Relaxed structures from a DFT study of these cases:
- Nb on Si's site in NbSi2 (P6222)
- Si vacancy in NbSi2 (P6222)
- Nb vacancy in NbSi2 (P6222)
- interstitial Si in NbSi2 (P6222)
- interstitial Nb in NbSi2 (P6222)
- off-center Si on Nb's site in NbSi2 (P6222)

They can include metastable forms and reference structures, such as a clean host or a free molecule. Learned potentials proposed many of the starting structures, and made any amorphous part.

A periodic cell (Nb81Si161), relaxed in r2SCAN:
242
Lattice="14.3803 0 0 -7.1902 12.4537 0 0 0 19.755" pbc="T T T"
Si 1.184 0.707 1.12
Si 5.916 0.666 1.118
Si 10.728 0.658 1.095
Nb 3.61 2.082 1.06
Nb 8.394 2.077 1.097
Nb 13.177 2.072 1.092
Si 6.049 3.492 1.095
Si 10.844 3.489 1.098
Si -1.243 4.805 1.084
Si 3.511 4.775 1.141
Si 8.331 4.812 1.1
Nb 1.196 6.237 1.098
Nb 5.988 6.226 1.097
Nb 10.784 6.225 1.098
Si -1.141 7.642 1.098
Si 3.653 7.641 1.102
Si 8.445 7.642 1.099
Si -3.647 8.96 1.096
Si 1.14 8.961 1.097
Si 5.936 8.963 1.1
Nb -5.988 10.381 1.103
Nb -1.193 10.375 1.096
Nb 3.598 10.382 1.097
Si -3.53 11.797 1.094
Si 1.252 11.798 1.1
Si 6.058 11.802 1.098
Si 1.285 3.462 1.153
Nb 7.185 0.004 3.294
Nb 11.989 0.004 3.291
Si 9.587 1.317 3.292
Si 0.105 1.39 3.277
Si 4.689 1.39 3.308
Si 7.18 2.82 3.291
Si 11.993 2.82 3.294
Nb 9.587 4.148 3.292
Nb -0.035 4.158 3.288
Nb 4.828 4.158 3.297
Si 2.397 5.413 3.292
Si -2.387 5.454 3.287
Si 7.18 5.454 3.298
Si 0.006 6.974 3.296
Si 4.787 6.974 3.289
Si 9.587 6.976 3.292
Nb -2.396 8.301 3.293
Nb 2.397 8.29 3.292
Nb 7.189 8.301 3.292
Si -4.793 9.614 3.292
Si 0.001 9.619 3.294
Si 4.792 9.619 3.291
Si -2.391 11.149 3.291
Si 2.397 11.14 3.292
Si 7.185 11.149 3.294
Nb -4.793 12.383 3.292
Si 3.508 3.462 5.432
Si 1.283 4.775 5.444
Si 3.61 0.707 5.465
Si 8.445 0.658 5.49
Si 13.257 0.666 5.467
Nb 1.183 2.082 5.525
Nb 5.997 2.072 5.493
Nb 10.78 2.077 5.488
Si -1.255 3.492 5.49
Si 8.33 3.489 5.487
Si 6.036 4.805 5.501
Si 10.842 4.812 5.485
Nb -1.195 6.226 5.488
Nb 3.597 6.237 5.487
Nb 8.39 6.225 5.487
Si -3.652 7.642 5.486
Si 1.141 7.641 5.483
Si 5.934 7.642 5.487
Si -1.142 8.963 5.485
Si 3.653 8.961 5.488
Si 8.44 8.96 5.489
Nb -3.599 10.381 5.482
Nb 1.195 10.382 5.488
Nb 5.986 10.375 5.489
Si -6.056 11.797 5.491
Si -1.264 11.802 5.487
Si 3.541 11.798 5.485
Si 3.548 4.785 7.648
Si 1.152 0.665 7.68
Si 5.934 0.656 7.684
Si 10.732 0.659 7.682
Nb -1.188 2.074 7.677
Nb 3.602 2.076 7.693
Nb 8.393 2.075 7.686
Si 1.264 3.495 7.685
Si 6.048 3.49 7.684
Si 10.845 3.495 7.681
Si -1.249 4.811 7.68
Si 8.332 4.809 7.682
Nb -3.594 6.227 7.683
Nb 1.202 6.224 7.673
Nb 5.993 6.228 7.687
Si -1.14 7.644 7.681
Si 3.651 7.642 7.685
Si 8.446 7.643 7.683
Si -3.651 8.964 7.681
Si 1.143 8.958 7.679
Si 5.937 8.961 7.683
Nb -5.991 10.377 7.683
Nb -1.196 10.378 7.682
Nb 3.599 10.38 7.682
Si -3.535 11.806 7.671
Si 1.257 11.794 7.682
Si 6.048 11.801 7.678
Nb 2.398 0 9.879
Nb 7.191 0 9.878
Nb 11.983 -0.001 9.879
Si 0.002 1.316 9.876
Si 4.796 1.317 9.881
Si 9.59 1.316 9.877
Si 2.399 2.837 9.879
Si 7.191 2.833 9.877
Si 11.987 2.832 9.876
Nb 9.59 4.149 9.878
Nb 0.001 4.152 9.878
Nb 4.796 4.152 9.877
Si -2.394 5.468 9.876
Si 2.406 5.469 9.867
Si 7.193 5.467 9.879
Si 0.003 6.983 9.873
Si 4.793 6.984 9.878
Si 9.588 6.985 9.878
Nb -2.395 8.302 9.876
Nb 2.397 8.302 9.877
Nb 7.191 8.303 9.879
Si -4.792 9.621 9.877
Si 0.002 9.619 9.877
Si 4.795 9.62 9.877
Si -2.399 11.135 9.875
Si 2.398 11.136 9.877
Si 7.189 11.137 9.876
Si 3.652 0.659 12.073
Si 8.446 0.66 12.073
Si 13.241 0.659 12.073
Nb 1.199 2.076 12.072
Nb 5.992 2.077 12.073
Nb 10.786 2.076 12.072
Si -1.255 3.493 12.072
Si 3.539 3.495 12.073
Si 8.332 3.493 12.073
Si 1.259 4.813 12.069
Si 6.05 4.811 12.073
Si 10.844 4.81 12.072
Nb -1.197 6.227 12.071
Nb 3.595 6.228 12.073
Nb 8.39 6.227 12.073
Si -3.651 7.644 12.072
Si 1.141 7.644 12.072
Si 5.934 7.644 12.073
Si -1.14 8.961 12.071
Si 3.653 8.961 12.073
Si 8.447 8.961 12.072
Nb -3.594 10.378 12.073
Nb 1.198 10.379 12.073
Nb 5.992 10.378 12.073
Si -6.049 11.795 12.072
Si -1.256 11.794 12.071
Si 3.537 11.795 12.072
Si 1.141 0.659 14.267
Si 5.933 0.659 14.267
Si 10.727 0.66 14.267
Nb -1.199 2.077 14.266
Nb 3.594 2.076 14.268
Nb 8.387 2.076 14.268
Si 1.254 3.495 14.267
Si 6.048 3.493 14.268
Si 10.842 3.493 14.267
Si -1.257 4.811 14.267
Si 3.535 4.813 14.271
Si 8.33 4.81 14.268
Nb -3.596 6.227 14.267
Nb 1.198 6.228 14.267
Nb 5.99 6.227 14.269
Si -1.141 7.644 14.267
Si 3.652 7.644 14.268
Si 8.444 7.644 14.268
Si -3.654 8.961 14.268
Si 1.141 8.961 14.267
Si 5.934 8.961 14.269
Nb -5.992 10.378 14.267
Nb -1.199 10.378 14.267
Nb 3.595 10.379 14.267
Si -3.538 11.795 14.268
Si 1.257 11.795 14.268
Si 6.049 11.794 14.269
Nb 2.395 0 16.461
Nb 7.19 -0.001 16.461
Nb 11.983 0 16.462
Si -0.003 1.317 16.459
Si 4.791 1.316 16.464
Si 9.584 1.316 16.463
Si 2.394 2.837 16.461
Si 7.186 2.832 16.464
Si 11.983 2.833 16.463
Nb 9.584 4.149 16.462
Nb -0.002 4.152 16.463
Nb 4.792 4.152 16.462
Si -2.4 5.467 16.461
Si 2.388 5.469 16.473
Si 7.187 5.468 16.464
Si 0.001 6.984 16.462
Si 4.79 6.983 16.467
Si 9.585 6.985 16.462
Nb -2.398 8.303 16.461
Nb 2.396 8.302 16.463
Nb 7.189 8.302 16.464
Si -4.795 9.621 16.463
Si -0.001 9.62 16.463
Si 4.792 9.619 16.463
Si -2.396 11.137 16.464
Si 2.396 11.136 16.463
Si 7.192 11.135 16.465
Nb 1.192 2.076 18.647
Si 3.641 0.665 18.66
Si 8.442 0.659 18.658
Si 13.239 0.656 18.656
Nb 5.981 2.074 18.663
Nb 10.781 2.075 18.654
Si -1.255 3.49 18.656
Si 3.529 3.495 18.655
Si 8.328 3.495 18.659
Si 1.245 4.785 18.692
Si 6.042 4.811 18.66
Si 10.842 4.809 18.658
Nb -1.199 6.228 18.653
Nb 3.591 6.224 18.667
Nb 8.387 6.227 18.657
Si -3.653 7.643 18.657
Si 1.143 7.642 18.655
Si 5.933 7.644 18.659
Si -1.143 8.961 18.657
Si 3.65 8.958 18.661
Si 8.445 8.964 18.659
Nb -3.595 10.377 18.657
Nb 1.195 10.38 18.658
Nb 5.99 10.378 18.658
Si -6.052 11.806 18.669
Si -1.255 11.801 18.662
Si 3.536 11.794 18.657

A periodic cell (Nb82Si161), relaxed in r2SCAN:
243
Lattice="14.3803 0 0 -7.1902 12.4537 0 0 0 19.755" pbc="T T T"
Nb 3.637 2.061 0.982
Si 1.222 3.505 1.036
Si 1.173 0.71 1.1
Si 5.944 0.652 1.085
Si 10.728 0.66 1.095
Nb 8.391 2.076 1.095
Nb 13.169 2.072 1.088
Si 6.048 3.489 1.089
Si 10.838 3.491 1.096
Si -1.267 4.809 1.071
Si 3.525 4.782 1.119
Si 8.33 4.81 1.095
Nb 1.2 6.239 1.086
Nb 5.988 6.225 1.097
Nb 10.78 6.227 1.096
Si -1.145 7.644 1.093
Si 8.443 7.644 1.098
Si 3.658 7.651 1.096
Si -3.651 8.962 1.093
Si 1.142 8.966 1.095
Si 5.938 8.963 1.098
Nb -1.193 10.376 1.094
Nb 3.598 10.383 1.098
Nb 8.383 10.38 1.092
Si -3.524 11.794 1.072
Si 1.258 11.796 1.097
Si 6.051 11.798 1.094
Nb 7.186 0.006 3.292
Nb 11.988 0.006 3.293
Si 0.014 1.328 3.317
Si 4.78 1.328 3.268
Si 9.587 1.32 3.292
Nb 2.397 2.71 3.292
Si 7.192 2.831 3.292
Si 11.982 2.831 3.293
Nb -0.027 4.167 3.258
Nb 4.82 4.167 3.327
Nb 9.587 4.154 3.292
Si -2.396 5.468 3.29
Si 2.397 5.502 3.292
Si 7.19 5.468 3.295
Si -0.002 6.99 3.289
Si 4.795 6.99 3.296
Si 9.587 6.983 3.292
Nb -2.397 8.307 3.291
Nb 2.397 8.297 3.292
Nb 7.19 8.307 3.294
Si -4.793 9.619 3.292
Si 0.001 9.623 3.293
Si 4.792 9.623 3.292
Si -2.388 11.136 3.292
Si 2.397 11.142 3.292
Si 7.181 11.136 3.293
Nb -4.793 12.394 3.292
Si 3.621 0.71 5.485
Si 8.445 0.66 5.49
Si 13.229 0.652 5.5
Nb 6.005 2.072 5.497
Nb 10.782 2.076 5.49
Si -1.255 3.489 5.496
Si 3.571 3.505 5.549
Si 8.336 3.491 5.489
Si 1.269 4.782 5.466
Si 6.061 4.809 5.514
Si 10.844 4.81 5.49
Nb -1.195 6.225 5.488
Nb 3.594 6.239 5.499
Nb 8.393 6.227 5.489
Si -3.65 7.644 5.487
Si 5.938 7.644 5.492
Si 1.136 7.651 5.489
Si -1.144 8.963 5.487
Si 3.651 8.966 5.49
Si 8.445 8.962 5.492
Nb -3.59 10.38 5.493
Nb 1.195 10.383 5.487
Nb 5.986 10.376 5.491
Si -6.063 11.794 5.513
Si -1.257 11.798 5.491
Si 3.535 11.796 5.488
Nb 1.156 2.061 5.603
Si 1.135 0.641 7.73
Si 5.928 0.657 7.687
Si 10.727 0.659 7.687
Nb -1.198 2.073 7.699
Nb 3.593 2.072 7.717
Nb 8.387 2.075 7.685
Si 1.268 3.511 7.724
Si 6.052 3.487 7.697
Si 10.846 3.49 7.686
Si -1.256 4.81 7.686
Si 3.535 4.816 7.697
Si 8.333 4.809 7.685
Nb -3.595 6.226 7.684
Nb 1.202 6.23 7.681
Nb 5.991 6.227 7.691
Si -1.141 7.641 7.682
Si 3.65 7.65 7.69
Si 8.446 7.64 7.685
Si -3.653 8.961 7.685
Si 1.14 8.963 7.682
Si 5.937 8.962 7.688
Nb -1.202 10.376 7.684
Nb 3.598 10.38 7.686
Nb 8.387 10.371 7.692
Si -3.542 11.798 7.686
Si 1.255 11.794 7.684
Si 6.046 11.79 7.696
Nb 7.191 -0.001 9.879
Si -0.004 1.318 9.891
Si 4.795 1.315 9.889
Si 9.586 1.318 9.879
Si 2.397 2.84 9.897
Si 7.192 2.833 9.881
Si 11.981 2.835 9.884
Nb -0.005 4.156 9.89
Nb 4.794 4.156 9.887
Nb 9.587 4.151 9.879
Si -2.398 5.469 9.878
Si 2.394 5.476 9.886
Si 7.192 5.467 9.881
Si 0 6.986 9.875
Si 4.792 6.986 9.883
Si 9.587 6.984 9.878
Nb -2.396 8.301 9.878
Nb 2.395 8.304 9.88
Nb 7.19 8.301 9.881
Si -4.792 9.617 9.882
Si -0.001 9.62 9.877
Si 4.793 9.62 9.881
Si -2.398 11.135 9.877
Si 2.395 11.136 9.878
Si 7.19 11.133 9.886
Nb -4.791 12.449 9.895
Nb 4.791 12.452 9.885
Si 3.655 0.658 12.077
Si 8.446 0.658 12.072
Si 13.237 0.657 12.077
Nb 1.197 2.076 12.078
Nb 5.994 2.076 12.074
Nb 10.784 2.075 12.075
Si -1.259 3.493 12.077
Si 3.539 3.496 12.076
Si 8.332 3.494 12.074
Si 1.256 4.812 12.076
Si 6.052 4.812 12.076
Si 10.842 4.81 12.073
Nb -1.199 6.228 12.072
Nb 3.596 6.23 12.076
Nb 8.39 6.227 12.074
Si -3.652 7.644 12.072
Si 1.139 7.646 12.072
Si 5.935 7.645 12.075
Si -1.14 8.961 12.071
Si 3.652 8.962 12.074
Si 8.446 8.96 12.074
Nb -3.595 10.377 12.073
Nb 1.197 10.379 12.072
Nb 5.99 10.377 12.076
Si -6.053 11.793 12.078
Si -1.255 11.794 12.071
Si 3.535 11.794 12.074
Si 1.138 0.658 14.263
Si 5.936 0.657 14.263
Si 10.728 0.658 14.268
Nb 3.596 2.076 14.262
Nb 8.389 2.075 14.265
Nb 13.18 2.076 14.266
Si 1.255 3.496 14.264
Si 6.053 3.493 14.263
Si 10.841 3.494 14.266
Si -1.258 4.812 14.264
Si 3.537 4.812 14.264
Si 8.331 4.81 14.267
Nb -3.596 6.227 14.266
Nb 1.198 6.23 14.264
Nb 5.992 6.228 14.268
Si -1.141 7.645 14.265
Si 3.654 7.646 14.268
Si 8.446 7.644 14.268
Si -3.653 8.96 14.266
Si 1.142 8.962 14.266
Si 5.934 8.961 14.269
Nb -5.992 10.377 14.267
Nb -1.196 10.377 14.264
Nb 3.596 10.379 14.268
Si -3.534 11.793 14.262
Si 1.258 11.794 14.266
Si 6.048 11.794 14.269
Si 4.797 1.318 16.449
Si 2.396 2.84 16.443
Nb 4.798 4.156 16.45
Nb -4.795 12.449 16.445
Nb 11.982 -0.001 16.461
Si -0.001 1.315 16.451
Si 9.587 1.318 16.461
Si 7.193 2.835 16.456
Si 11.981 2.833 16.459
Nb -0.001 4.156 16.453
Nb 9.587 4.151 16.461
Si -2.398 5.467 16.459
Si 2.4 5.476 16.454
Si 7.191 5.469 16.462
Si 0.001 6.986 16.457
Si 4.793 6.986 16.465
Si 9.587 6.984 16.462
Nb -2.397 8.301 16.459
Nb 2.399 8.304 16.46
Nb 7.189 8.301 16.462
Si -4.794 9.617 16.458
Si 0 9.62 16.459
Si 4.794 9.62 16.463
Si -2.396 11.133 16.454
Si 2.398 11.136 16.462
Si 7.191 11.135 16.463
Nb 0.002 12.452 16.455
Si 3.659 0.641 18.61
Nb 1.2 2.072 18.623
Nb 5.991 2.073 18.641
Si -1.259 3.487 18.643
Si 3.525 3.511 18.616
Si 1.259 4.816 18.643
Nb -1.197 6.227 18.649
Si 1.143 7.65 18.65
Nb -3.594 10.371 18.648
Si -1.252 11.79 18.644
Si 8.447 0.659 18.653
Si 13.246 0.657 18.653
Nb 10.787 2.075 18.655
Si 8.328 3.49 18.654
Si 6.049 4.81 18.654
Si 10.841 4.809 18.655
Nb 3.591 6.23 18.659
Nb 8.388 6.226 18.656
Si -3.652 7.64 18.655
Si 5.935 7.641 18.658
Si -1.144 8.962 18.652
Si 3.654 8.963 18.658
Si 8.447 8.961 18.655
Nb 1.196 10.38 18.654
Nb 5.996 10.376 18.656
Si -6.045 11.798 18.654
Si 3.538 11.794 18.656

A periodic cell (Nb80Si163), relaxed in r2SCAN:
243
Lattice="14.3803 0 0 -7.1902 12.4537 0 0 0 19.755" pbc="T T T"
Si 1.235 0.628 1.071
Si 5.951 0.663 1.096
Si 10.721 0.655 1.097
Nb 3.636 2.094 1.096
Nb 8.383 2.07 1.099
Si -0.54 2.456 1.097
Si 10.838 3.429 1.071
Si 6.07 3.494 1.1
Si 1.514 3.642 1.097
Si 8.355 4.801 1.092
Si -1.235 4.907 1.124
Si 3.646 4.873 1.097
Nb -3.577 6.194 1.099
Nb 6.019 6.243 1.097
Nb 1.235 6.254 1.099
Si -1.124 7.649 1.094
Si 8.451 7.647 1.097
Si 3.664 7.661 1.095
Si -3.654 8.96 1.097
Si 1.153 8.973 1.099
Si 5.939 8.987 1.103
Nb -6.011 10.41 1.096
Nb -1.198 10.378 1.097
Nb 3.587 10.376 1.096
Si -3.525 11.807 1.101
Si 1.265 11.8 1.097
Si 5.992 11.823 1.124
Nb 2.384 0.011 3.295
Si -0.071 1.323 3.292
Si 4.801 1.314 3.299
Si 9.583 1.301 3.297
Si 12.015 2.697 3.26
Si 2.444 2.823 3.315
Si 7.2 2.826 3.298
Nb 0.029 4.104 3.25
Nb 9.611 4.123 3.281
Nb 4.816 4.155 3.3
Si -2.376 5.442 3.305
Si 2.421 5.468 3.291
Si 7.211 5.46 3.293
Si 0.005 6.986 3.291
Si 4.807 6.988 3.296
Si 9.593 6.973 3.293
Nb -2.394 8.294 3.287
Nb 2.4 8.299 3.293
Nb 7.197 8.3 3.292
Si -4.793 9.624 3.291
Si -0.001 9.618 3.294
Si 4.794 9.62 3.297
Si -2.4 11.137 3.296
Si 2.39 11.13 3.292
Si 7.177 11.123 3.301
Nb -0.005 12.444 3.295
Nb 4.774 12.44 3.336
Si 13.224 0.647 5.517
Si 3.651 0.657 5.489
Si 8.44 0.653 5.491
Nb 1.2 2.072 5.479
Nb 5.996 2.073 5.491
Nb 10.779 2.068 5.497
Si -1.259 3.484 5.471
Si 3.551 3.495 5.494
Si 8.342 3.487 5.486
Si 1.255 4.801 5.476
Si 6.061 4.809 5.493
Si 10.85 4.791 5.486
Nb -1.196 6.22 5.485
Nb 3.597 6.225 5.488
Nb 8.401 6.22 5.487
Si -3.644 7.641 5.484
Si 1.144 7.638 5.488
Si 5.94 7.642 5.489
Si -1.143 8.954 5.486
Si 3.653 8.958 5.492
Si 8.449 8.954 5.489
Nb -3.599 10.379 5.485
Nb 1.195 10.371 5.49
Nb 5.994 10.371 5.498
Si -6.056 11.799 5.489
Si -1.256 11.791 5.492
Si 3.527 11.785 5.499
Si 1.141 0.659 7.682
Si 5.933 0.656 7.685
Si 10.725 0.654 7.686
Nb -1.197 2.076 7.688
Nb 3.596 2.074 7.682
Nb 8.388 2.072 7.685
Si 1.258 3.489 7.677
Si 6.052 3.491 7.684
Si 10.847 3.488 7.686
Si -1.252 4.802 7.677
Si 3.537 4.809 7.685
Si 8.334 4.806 7.682
Nb -3.592 6.223 7.677
Nb 1.198 6.22 7.679
Nb 5.993 6.224 7.685
Si -1.141 7.639 7.681
Si 3.653 7.639 7.684
Si 8.447 7.638 7.683
Si -3.651 8.959 7.682
Si 1.14 8.956 7.684
Si 5.935 8.954 7.686
Nb -1.199 10.373 7.683
Nb 3.595 10.373 7.687
Nb 8.388 10.374 7.681
Si -3.538 11.793 7.683
Si 1.254 11.791 7.685
Si 6.049 11.792 7.689
Nb 2.397 -0.001 9.878
Si 0.002 1.316 9.879
Si 4.792 1.316 9.879
Si 9.586 1.316 9.878
Si 2.396 2.832 9.876
Si 7.19 2.833 9.878
Si 11.984 2.833 9.879
Nb 0.001 4.149 9.876
Nb 4.794 4.15 9.878
Nb 9.588 4.15 9.877
Si -2.394 5.468 9.874
Si 2.396 5.467 9.878
Si 7.192 5.467 9.877
Si 0.001 6.982 9.875
Si 4.794 6.984 9.878
Si 9.59 6.983 9.875
Nb -2.396 8.301 9.877
Nb 2.397 8.3 9.878
Nb 7.192 8.301 9.878
Si -4.793 9.618 9.877
Si 0 9.617 9.877
Si 4.795 9.618 9.88
Si -2.398 11.135 9.877
Si 2.395 11.135 9.879
Si 7.193 11.134 9.88
Nb -0.001 12.452 9.878
Nb 4.793 12.452 9.879
Si 3.651 0.661 12.075
Si 8.444 0.658 12.071
Si 13.239 0.659 12.071
Nb 1.197 2.078 12.074
Nb 5.99 2.077 12.072
Nb 10.784 2.076 12.071
Si -1.256 3.495 12.071
Si 3.536 3.492 12.072
Si 8.33 3.495 12.07
Si 1.254 4.81 12.074
Si 6.048 4.811 12.072
Si 10.842 4.813 12.07
Nb -1.199 6.227 12.072
Nb 3.594 6.228 12.072
Nb 8.388 6.229 12.072
Si -3.653 7.645 12.073
Si 1.139 7.643 12.071
Si 5.934 7.646 12.073
Si -1.143 8.961 12.073
Si 3.652 8.962 12.072
Si 8.446 8.965 12.075
Nb -3.596 10.379 12.073
Nb 1.196 10.378 12.072
Nb 5.991 10.379 12.073
Si -6.048 11.798 12.076
Si -1.258 11.796 12.073
Si 3.536 11.795 12.072
Si 1.136 0.666 14.273
Si 5.929 0.66 14.266
Si 10.722 0.659 14.264
Nb -1.198 2.077 14.262
Nb 3.589 2.079 14.271
Nb 8.384 2.078 14.263
Si 1.254 3.496 14.273
Si 6.046 3.495 14.266
Si 10.84 3.493 14.261
Si -1.255 4.81 14.268
Si 3.536 4.81 14.265
Si 8.325 4.814 14.264
Nb 1.197 6.229 14.268
Nb 5.99 6.229 14.265
Nb 10.782 6.229 14.269
Si -1.143 7.644 14.267
Si 3.653 7.647 14.266
Si 8.442 7.647 14.267
Si -3.653 8.964 14.268
Si 1.138 8.961 14.265
Si 5.932 8.965 14.268
Nb -5.994 10.383 14.273
Nb -1.203 10.38 14.267
Nb 3.592 10.38 14.265
Si -3.541 11.798 14.269
Si 1.252 11.796 14.265
Si 6.048 11.801 14.264
Si 11.966 2.827 16.433
Nb 2.392 0.005 16.465
Nb 7.182 0.001 16.46
Si -0.009 1.319 16.479
Si 4.79 1.323 16.462
Si 9.573 1.313 16.451
Si 2.389 2.837 16.474
Si 7.187 2.836 16.458
Nb -0.002 4.154 16.471
Nb 4.793 4.154 16.462
Nb 9.582 4.157 16.452
Si -2.397 5.461 16.461
Si 2.406 5.478 16.456
Si 7.191 5.475 16.461
Si -0.002 6.985 16.461
Si 4.799 6.996 16.457
Si 9.582 6.991 16.461
Nb -2.398 8.298 16.465
Nb 2.397 8.308 16.459
Nb 7.19 8.317 16.463
Si -4.792 9.629 16.466
Si -0.003 9.621 16.458
Si 4.794 9.632 16.464
Si -2.404 11.138 16.464
Si 2.388 11.134 16.459
Si 7.177 11.152 16.464
Nb 4.784 12.452 16.453
Nb 10.764 2.065 18.614
Si 10.824 4.806 18.649
Si 1.27 4.857 18.635
Nb 3.61 6.245 18.65
Si -6.062 11.826 18.645
Si 3.656 0.662 18.659
Si 8.437 0.656 18.658
Si 13.136 0.754 18.69
Nb 1.171 2.124 18.7
Nb 5.991 2.08 18.657
Si -1.287 3.428 18.658
Si 3.549 3.514 18.659
Si 8.331 3.493 18.653
Si 6.058 4.82 18.654
Nb -1.195 6.21 18.655
Nb 8.389 6.234 18.658
Si -3.649 7.642 18.659
Si 1.142 7.652 18.651
Si 5.937 7.666 18.657
Si -1.142 8.957 18.654
Si 3.651 8.974 18.652
Si 8.439 8.973 18.657
Nb -3.601 10.384 18.663
Nb 1.187 10.378 18.655
Nb 5.979 10.413 18.669
Si -1.258 11.795 18.656
Si 3.521 11.8 18.653
